Relaxed structures from a DFT study of Nb on Ni's site in NiSi2 (Fm-3m)

They can include metastable forms and reference structures, such as a clean host or a free molecule. Learned potentials proposed many of the starting structures, and made any amorphous part.

A periodic cell (NbNi31Si64, net moment 1 μB), relaxed in r2SCAN:
96
Lattice="0 0 10.772 10.772 0 0 0 10.772 0" pbc="T T T"
Ni 0 0 0
Nb 5.386 0 0
Ni 2.62 2.766 0
Ni 8.152 2.766 0
Ni 0 5.386 0
Ni 5.386 5.386 0
Ni 2.62 8.006 0
Ni 8.152 8.006 0
Si 1.342 1.355 1.355
Si 3.943 1.443 1.443
Si 6.829 1.443 1.443
Si 9.43 1.355 1.355
Si 4.031 4.044 1.355
Si 6.741 4.044 1.355
Si 1.32 4.066 1.36
Si 9.452 4.066 1.36
Si 1.32 6.706 1.36
Si 4.031 6.728 1.355
Si 6.741 6.728 1.355
Si 9.452 6.706 1.36
Si 3.943 9.329 1.443
Si 6.829 9.329 1.443
Si 1.342 9.417 1.355
Si 9.43 9.417 1.355
Ni 0 2.702 2.702
Ni 2.684 5.386 2.702
Ni 8.088 5.386 2.702
Ni 0 8.07 2.702
Ni 2.62 0 2.766
Ni 8.152 0 2.766
Ni 5.386 2.766 2.766
Ni 5.386 8.006 2.766
Si 4.031 1.355 4.044
Si 6.741 1.355 4.044
Si 1.344 4.042 4.042
Si 9.428 4.042 4.042
Si 1.344 6.73 4.042
Si 9.428 6.73 4.042
Si 4.031 9.417 4.044
Si 6.741 9.417 4.044
Si 1.32 1.36 4.066
Si 9.452 1.36 4.066
Si 4.026 4.066 4.066
Si 6.746 4.066 4.066
Si 4.026 6.706 4.066
Si 6.746 6.706 4.066
Si 1.32 9.412 4.066
Si 9.452 9.412 4.066
Ni 0 0 5.386
Ni 5.386 0 5.386
Ni 2.684 2.702 5.386
Ni 8.088 2.702 5.386
Ni 0 5.386 5.386
Ni 5.386 5.386 5.386
Ni 2.684 8.07 5.386
Ni 8.088 8.07 5.386
Si 1.32 1.36 6.706
Si 4.031 1.355 6.728
Si 6.741 1.355 6.728
Si 9.452 1.36 6.706
Si 1.344 4.042 6.73
Si 9.428 4.042 6.73
Si 4.026 4.066 6.706
Si 6.746 4.066 6.706
Si 1.344 6.73 6.73
Si 4.026 6.706 6.706
Si 6.746 6.706 6.706
Si 9.428 6.73 6.73
Si 1.32 9.412 6.706
Si 4.031 9.417 6.728
Si 6.741 9.417 6.728
Si 9.452 9.412 6.706
Ni 2.62 0 8.006
Ni 8.152 0 8.006
Ni 5.386 2.766 8.006
Ni 5.386 8.006 8.006
Ni 0 2.702 8.07
Ni 2.684 5.386 8.07
Ni 8.088 5.386 8.07
Ni 0 8.07 8.07
Si 3.943 1.443 9.329
Si 6.829 1.443 9.329
Si 3.943 9.329 9.329
Si 6.829 9.329 9.329
Si 1.342 1.355 9.417
Si 9.43 1.355 9.417
Si 4.031 4.044 9.417
Si 6.741 4.044 9.417
Si 1.32 4.066 9.412
Si 9.452 4.066 9.412
Si 1.32 6.706 9.412
Si 4.031 6.728 9.417
Si 6.741 6.728 9.417
Si 9.452 6.706 9.412
Si 1.342 9.417 9.417
Si 9.43 9.417 9.417
